Relaxed surfaces of Cu2ZrTe3 (C2/m)

Miller indices refer to the conventional cell with roughly a = 20.5 Å, b = 4.1 Å, c = 7.3 Å, beta = 99.0°. A slab's termination, or an adsorbate's site, needn't be the most stable one. Unless it was free, the lattice is the bulk crystal's, which may come from another functional.

A (20-1) slab (8 Cu, 12 Te and 4 Zr atoms), relaxed in r2SCAN:
24
Lattice="4.0896 0 0 2.0448 11.648 0 0 0 25.7203" pbc="T T F"
Te 2.045 7.322 7.493
Te 2.045 3.255 7.866
Zr 4.09 5.43 8.251
Te 4.09 10.737 8.394
Cu 2.045 9.365 9.27
Cu 2.045 1.392 9.662
Cu 4.09 3.059 9.7
Cu 2.045 6.739 10.027
Te 4.09 5.398 10.953
Zr 4.09 10.603 11.149
Te 4.09 1.196 11.458
Te 2.045 8.702 11.781
Te 2.045 3.744 13.939
Te 4.09 11.25 14.262
Zr 4.09 1.843 14.571
Te 4.09 7.048 14.767
Cu 2.045 5.707 15.693
Cu 4.09 9.387 16.02
Cu 2.045 11.054 16.058
Cu 2.045 3.081 16.45
Te 4.09 1.709 17.326
Zr 4.09 7.016 17.469
Te 2.045 9.191 17.855
Te 2.045 5.124 18.228

A (100) slab (8 Cu, 12 Te and 4 Zr atoms), relaxed in r2SCAN:
24
Lattice="4.0896 0 0 0 7.3614 0 0 0 33.3002" pbc="T T F"
Cu 0 1.008 7.885
Te 0 5.847 8.051
Te 2.045 2.429 8.233
Zr 2.045 7.201 9.472
Cu 2.045 2.414 10.851
Te 0 0.818 11.573
Te 2.045 4.919 11.585
Cu 0 3.313 12.289
Zr 0 5.832 13.68
Te 0 3.36 14.907
Te 2.045 7.299 15.057
Cu 2.045 4.791 15.651
Cu 2.045 6.654 17.649
Te 2.045 4.146 18.243
Te 0 0.724 18.394
Zr 0 5.613 19.621
Cu 0 0.771 21.011
Te 0 3.265 21.727
Te 2.045 6.526 21.715
Cu 2.045 1.67 22.449
Zr 2.045 4.244 23.828
Te 2.045 1.654 25.068
Te 0 5.598 25.249
Cu 0 3.076 25.415

A (110) slab (12 Cu, 18 Te and 6 Zr atoms), relaxed in r2SCAN:
36
Lattice="7.3614 0 0 -1.6389 10.3493 0 0 0 26.3412" pbc="T T F"
Te 1.533 1.637 6.959
Te 4.702 4.668 7.958
Zr 6.889 2.855 8.331
Cu 2.491 3.448 8.397
Te -0.242 8.083 8.709
Cu 0.831 0.317 9.191
Te 5.586 0.791 9.607
Cu 4.885 8.786 9.552
Te 0.859 4.269 10.305
Cu 3.409 4.849 10.263
Zr 5.858 6.293 10.402
Te 3.311 7.385 10.898
Te 2.295 0.512 11.369
Zr -0.146 1.701 11.86
Cu 2.455 2.997 12.08
Te 4.919 3.779 12.174
Te -0.077 7.19 12.8
Cu 4.776 7.734 13.032
Cu -0.692 9.732 13.309
Te 4.161 10.276 13.541
Te 0.803 3.338 14.167
Cu 3.268 4.12 14.261
Zr 5.869 5.417 14.481
Te 3.427 6.605 14.972
Te 0.773 10.081 15.443
Zr 7.226 0.824 15.94
Te 4.863 2.849 16.036
Cu 2.313 2.268 16.079
Te 0.137 6.326 16.734
Cu -0.801 8.68 16.789
Cu 4.891 6.8 17.151
Te 4.325 9.383 17.632
Cu 3.232 3.669 17.944
Zr 6.195 4.262 18.01
Te 1.021 2.449 18.383
Te 4.19 5.48 19.382

A (511) slab (16 Cu, 24 Te and 8 Zr atoms), relaxed in r2SCAN:
48
Lattice="8.4211 0 0 3.5325 14.0594 0 0 0 25.3012" pbc="T T F"
Te 10.968 11.076 8.017
Te 6.681 10.834 8.069
Te 7.082 0.926 8.526
Zr 8.804 12.693 8.593
Te 3.183 0.729 8.687
Cu 8.912 9.856 8.817
Te 2.963 4.864 8.919
Zr 5.155 3.04 9.39
Te 7.229 4.872 9.406
Cu 2.077 2.711 9.786
Cu 4.969 5.844 9.988
Cu 0.72 0.645 10.072
Cu 11.12 12.687 10.062
Te 4.579 8.293 10.701
Te 9.064 8.281 10.779
Zr 6.836 10.016 10.766
Cu 6.843 7.033 10.989
Te 4.84 12.363 11.434
Te 8.696 12.495 11.417
Cu 3.253 3.915 11.572
Zr 3.036 0.72 11.785
Te 0.863 2.499 12.003
Te 5.337 2.435 12.126
Cu 9.062 10.133 12.599
Cu 10.911 12.245 12.702
Te 2.682 5.884 13.175
Te 7.155 5.82 13.298
Zr 4.983 7.598 13.516
Cu 4.765 4.404 13.729
Te 2.855 9.883 13.885
Te 6.712 10.016 13.867
Cu 1.176 1.286 14.312
Te 7.376 0.038 14.522
Zr 4.715 12.363 14.535
Te 3.44 0.026 14.6
Cu 7.299 7.674 15.23
Cu 8.852 9.691 15.24
Cu 3.05 2.474 15.313
Cu 5.942 5.608 15.515
Te 9.211 3.447 15.896
Zr 2.863 5.279 15.911
Te 5.055 3.455 16.382
Cu 11.061 12.522 16.484
Te 4.836 7.59 16.614
Zr 2.748 9.686 16.708
Te 9.358 7.393 16.775
Te 4.87 11.545 17.232
Te 9.004 11.303 17.284

A (30-1) slab (16 Cu, 24 Te and 8 Zr atoms), relaxed in r2SCAN:
48
Lattice="4.0896 0 0 0 27.6658 0 0 0 26.9105" pbc="T T F"
Te 0 19.456 7.314
Te 0 23.55 7.886
Cu 2.045 18.191 8.071
Te 0 27.58 8.536
Zr 2.045 25.558 8.794
Cu 0 21.294 9.187
Cu 2.045 22.898 9.599
Te 2.045 16.532 9.993
Zr 0 18.496 10.014
Te 2.045 2.95 10.287
Cu 0 1.409 10.794
Te 2.045 7.044 10.763
Te 2.045 20.65 10.833
Cu 0 26.374 10.839
Te 2.045 11.049 11.194
Te 2.045 24.846 11.401
Zr 0 9.067 11.605
Cu 2.045 4.846 12.103
Cu 0 6.466 12.531
Te 0 14.171 12.66
Zr 2.045 2.125 12.921
Te 0 0.134 13.054
Te 0 18.429 13.137
Cu 2.045 12.662 13.307
Cu 2.045 9.999 13.604
Te 0 4.233 13.774
Te 0 22.528 13.856
Zr 2.045 20.536 13.99
Te 0 8.491 14.251
Cu 0 16.196 14.38
Cu 2.045 17.816 14.808
Zr 0 13.595 15.305
Te 2.045 25.481 15.509
Te 2.045 11.613 15.717
Te 2.045 2.011 16.078
Te 2.045 15.617 16.147
Cu 0 21.252 16.117
Cu 0 23.953 16.071
Te 2.045 19.712 16.623
Zr 0 4.165 16.896
Te 2.045 6.13 16.918
Cu 2.045 27.429 17.311
Cu 0 1.368 17.724
Zr 2.045 24.77 18.117
Te 0 22.748 18.375
Cu 2.045 4.471 18.84
Te 0 26.778 19.025
Te 0 3.206 19.597

A (010) slab (24 Cu, 36 Te and 12 Zr atoms), relaxed in r2SCAN:
72
Lattice="7.3614 0 0 -3.2778 20.2906 0 0 0 25.224" pbc="T T F"
Te 4.194 8.343 7.002
Te -0.11 11.947 7.002
Te 5.973 1.666 7.27
Te 1.037 5.177 7.304
Te 3.047 15.114 7.304
Te -1.889 18.625 7.27
Cu 0.922 0.787 7.867
Cu 3.161 19.503 7.867
Cu 3.253 6.255 8.009
Cu 0.83 14.035 8.009
Zr 6.217 6.863 8.08
Zr -2.134 13.428 8.08
Zr -0.092 3.018 9.295
Zr 4.176 17.273 9.295
Te 2.458 1.835 9.511
Cu 2.351 4.445 9.494
Cu 4.845 9.081 9.509
Cu -0.761 11.209 9.509
Cu 1.733 15.845 9.494
Te 1.626 18.456 9.511
Te 4.894 5.02 9.666
Te -0.81 15.27 9.666
Te 0.043 8.671 9.786
Te 4.041 11.62 9.786
Te 5.826 1.584 11.413
Te -1.743 18.707 11.413
Cu 0.976 1.027 11.504
Cu 3.107 19.264 11.504
Te 0.807 5.089 11.575
Te 3.391 8.403 11.597
Te 0.693 11.887 11.597
Te 3.276 15.202 11.575
Cu 3.288 5.828 11.668
Cu 0.796 14.463 11.668
Zr 5.871 7.189 11.781
Zr -1.787 13.101 11.781
Zr -0.149 2.956 13.443
Zr 4.232 17.335 13.443
Te 2.332 1.742 13.627
Cu 2.435 4.317 13.556
Te 4.915 5.056 13.649
Te -0.832 15.234 13.649
Cu 1.649 15.973 13.556
Te 1.752 18.549 13.627
Cu 4.746 9.118 13.72
Cu -0.663 11.172 13.72
Te -0.104 8.561 13.811
Te 4.188 11.729 13.811
Te 5.68 1.474 15.438
Te -1.596 18.816 15.438
Te 0.829 5.125 15.558
Te 3.255 15.166 15.558
Cu 0.878 1.064 15.715
Cu 3.372 5.7 15.73
Te 3.265 8.311 15.713
Te 0.819 11.98 15.713
Cu 0.712 14.591 15.73
Cu 3.206 19.227 15.715
Zr 5.815 7.128 15.929
Zr -1.731 13.163 15.929
Zr -0.495 3.282 17.144
Zr 4.578 17.008 17.144
Cu 2.469 3.89 17.215
Cu 1.614 16.4 17.215
Cu 4.8 9.358 17.357
Cu -0.717 10.933 17.357
Te 4.686 4.968 17.92
Te -0.602 15.322 17.92
Te -0.25 8.479 17.954
Te 4.334 11.811 17.954
Te 1.529 1.802 18.222
Te 2.555 18.488 18.222

A (10-1) slab (12 Cu, 18 Te and 6 Zr atoms), relaxed in r2SCAN:
36
Lattice="4.0896 0 0 0 20.6975 0 0 0 26.1727" pbc="T T F"
Te 0 11.788 7.457
Te 2.045 8.245 7.657
Cu 0 14.236 8.23
Cu 2.045 10.767 8.715
Zr 0 6.679 8.967
Te 2.045 4.496 9.309
Te 2.045 14.815 9.65
Cu 2.045 8.475 10.238
Zr 0 12.495 10.182
Te 2.045 0.749 11.135
Cu 0 4.888 11.097
Te 0 18.019 11.199
Te 2.045 10.874 11.313
Te 0 7.502 11.542
Cu 2.045 3.318 11.631
Zr 2.045 16.363 12.354
Cu 0 20.419 12.39
Te 0 14.126 12.817
Te 0 3.667 13.355
Zr 2.045 1.43 13.819
Cu 0 18.071 13.783
Cu 2.045 14.474 14.542
Te 0 10.291 14.63
Te 2.045 6.919 14.86
Te 2.045 17.044 15.037
Te 0 20.472 14.973
Cu 0 12.905 15.076
Cu 2.045 9.318 15.934
Zr 0 5.297 15.991
Te 2.045 2.978 16.523
Te 2.045 13.296 16.864
Zr 0 11.113 17.206
Cu 2.045 7.026 17.458
Cu 0 3.557 17.942
Te 2.045 9.548 18.516
Te 0 6.004 18.715

A (310) slab (12 Cu, 18 Te and 6 Zr atoms), relaxed in r2SCAN:
36
Lattice="7.3614 0 0 -1.6389 11.8558 0 0 0 23.7528" pbc="T T F"
Te 2.174 0.525 7.315
Te 0.671 4.282 7.431
Te -0.149 8.333 7.448
Cu 2.975 4.903 8.318
Zr -0.031 1.626 8.449
Cu 4.998 8.88 8.438
Zr 5.993 6.172 8.668
Cu -0.676 10.653 8.806
Cu 2.463 2.549 8.898
Te 4.891 3.326 9.153
Te 4.103 11.188 9.157
Te 3.379 7.179 9.25
Te 0.693 10.191 10.967
Te 0.86 2.227 11.1
Te -0.026 6.266 11.125
Cu 3.348 2.922 11.31
Cu 4.801 6.724 11.398
Zr 5.591 11.221 11.635
Zr 5.854 4.026 12.118
Cu 2.375 0.47 12.443
Cu -0.717 8.524 12.355
Te 4.11 8.981 12.628
Te 4.863 1.164 12.653
Te 3.39 5.056 12.786
Te 0.704 8.068 14.503
Te 0.831 0.066 14.6
Te -0.02 4.059 14.596
Cu 3.259 0.842 14.855
Cu 4.76 4.595 14.947
Zr 5.452 9.075 15.085
Zr 5.753 1.766 15.304
Cu 6.447 6.367 15.315
Cu 1.109 10.344 15.435
Te 4.232 6.914 16.305
Te 3.413 10.965 16.322
Te 3.549 2.867 16.438

A (40-1) slab (12 Cu, 18 Te and 6 Zr atoms), relaxed in r2SCAN:
36
Lattice="4.0896 0 0 2.0448 16.5565 0 0 0 28.6905" pbc="T T F"
Te 2.045 8.862 7.462
Cu 4.09 7.499 8.022
Te 2.045 12.832 8.625
Cu 2.045 10.409 9.581
Te 4.09 5.575 9.674
Te 4.09 0.177 9.834
Zr 4.09 14.693 9.806
Zr 2.045 7.513 9.992
Cu 4.09 11.941 10.231
Te 4.09 9.53 11.11
Cu 2.045 15.218 11.948
Te 2.045 2.937 11.989
Cu 4.09 1.342 12.276
Te 4.09 13.623 12.286
Te 2.045 6.981 13.086
Cu 2.045 4.576 14.034
Zr 4.09 8.971 14.202
Te 2.045 16.329 14.337
Te 2.045 10.966 14.353
Zr 2.045 1.768 14.488
Cu 4.09 6.163 14.657
Te 4.09 3.758 15.604
Cu 2.045 9.397 16.414
Te 4.09 13.672 16.404
Te 4.09 7.802 16.702
Cu 2.045 12.078 16.743
Te 2.045 1.209 17.581
Cu 4.09 15.354 18.46
Zr 4.09 3.226 18.699
Te 2.045 10.562 18.857
Zr 4.09 12.603 18.884
Te 2.045 5.164 19.016
Cu 4.09 0.33 19.109
Te 2.045 14.464 20.065
Cu 2.045 3.24 20.669
Te 4.09 1.877 21.229

A (10-1) slab (12 Cu, 18 Te and 6 Zr atoms), relaxed in r2SCAN:
36
Lattice="4.0896 0 0 0 20.6975 0 0 0 29.5362" pbc="T T F"
Te 0 17.424 7.176
Zr 2.045 16.013 8.564
Te 0 13.874 9.129
Cu 0 17.573 9.733
Cu 2.045 14.432 10.888
Te 0 10.269 11.034
Te 2.045 17.092 11.144
Te 2.045 6.833 11.232
Cu 0 12.854 11.483
Cu 2.045 9.284 12.32
Zr 0 5.275 12.523
Te 2.045 3.095 12.728
Te 2.045 13.269 13.188
Zr 0 11.041 13.68
Cu 2.045 7.039 13.838
Te 2.045 19.939 14.41
Cu 0 3.422 14.579
Te 0 16.511 14.627
Te 2.045 9.452 14.91
Cu 2.045 1.843 14.957
Te 0 6.024 15.127
Cu 0 18.924 15.698
Zr 2.045 14.922 15.856
Te 0 12.693 16.348
Te 0 2.17 16.808
Zr 2.045 20.687 17.013
Cu 0 16.679 17.216
Cu 2.045 13.109 18.053
Te 0 19.129 18.304
Te 0 8.871 18.392
Te 2.045 15.694 18.503
Cu 0 11.53 18.648
Cu 2.045 8.39 19.804
Te 2.045 12.088 20.407
Zr 0 9.95 20.972
Te 2.045 8.539 22.361

A (20-3) slab (20 Cu, 30 Te and 10 Zr atoms), relaxed in r2SCAN:
60
Lattice="4.0896 0 0 2.0448 30.534 0 0 0 29.2244" pbc="T T F"
Te 2.045 21.835 7.524
Cu 2.045 24.351 7.984
Te 4.09 18.369 8.111
Cu 4.09 20.982 8.898
Te 4.09 25.094 9.315
Zr 2.045 16.971 9.594
Te 2.045 1.389 9.863
Zr 2.045 22.864 10.147
Te 4.09 14.843 10.177
Cu 2.045 3.896 10.383
Te 2.045 28.472 10.397
Cu 4.09 18.896 10.652
Cu 4.09 0.506 11.218
Te 4.09 21.396 11.468
Te 4.09 4.609 11.726
Zr 4.09 26.967 11.756
Cu 2.045 15.442 11.909
Te 2.045 18.084 12.06
Te 4.09 11.346 12.419
Zr 2.045 2.355 12.509
Cu 4.09 13.952 12.621
Te 2.045 24.812 12.572
Te 2.045 7.959 12.877
Cu 2.045 28.845 12.943
Te 4.09 0.836 13.785
Cu 2.045 10.476 13.786
Zr 4.09 6.452 14.217
Cu 4.09 25.398 14.2
Te 2.045 14.504 14.293
Te 4.09 28.009 14.322
Te 2.045 4.281 14.931
Te 2.045 21.309 14.902
Zr 4.09 12.332 15.007
Cu 2.045 23.921 15.025
Cu 2.045 8.308 15.438
Te 4.09 17.949 15.44
Te 2.045 10.825 16.347
Cu 4.09 20.473 16.281
Cu 4.09 4.833 16.603
Zr 2.045 16.429 16.715
Te 4.09 24.506 16.653
Te 4.09 7.438 16.805
Te 2.045 0.7 17.164
Cu 2.045 3.343 17.316
Te 4.09 14.176 17.498
Zr 2.045 22.352 17.468
Te 2.045 27.923 17.757
Cu 4.09 18.279 18.006
Cu 2.045 30.422 18.572
Cu 2.045 14.889 18.841
Te 4.09 20.846 18.827
Te 4.09 3.941 19.047
Zr 4.09 26.455 19.077
Te 2.045 17.395 19.362
Zr 2.045 1.813 19.631
Te 2.045 24.224 19.909
Cu 2.045 28.336 20.326
Te 4.09 0.415 21.114
Cu 4.09 24.968 21.241
Te 4.09 27.483 21.701

A (001) slab (8 Cu, 12 Te and 4 Zr atoms), relaxed in r2SCAN:
24
Lattice="4.0896 0 0 2.0448 10.2768 0 0 0 28.4328" pbc="T T F"
Cu 2.045 5.108 7.849
Te 2.045 2.558 7.944
Te 4.09 6.11 8.982
Te 2.045 9.627 9.249
Cu 4.09 2.025 9.472
Zr 2.045 4.117 10.292
Zr 4.09 8.483 10.921
Cu 4.09 0.302 11.642
Te 4.09 2.948 11.892
Te 2.045 6.568 12.201
Te 4.09 10.088 13.179
Cu 4.09 7.518 13.645
Cu 2.045 6.28 14.788
Te 2.045 3.711 15.254
Te 4.09 7.231 16.232
Te 4.09 0.574 16.541
Cu 4.09 3.22 16.791
Zr 2.045 5.316 17.511
Zr 4.09 9.682 18.141
Cu 4.09 1.497 18.961
Te 4.09 4.172 19.184
Te 2.045 7.688 19.45
Te 2.045 0.964 20.489
Cu 4.09 8.691 20.584
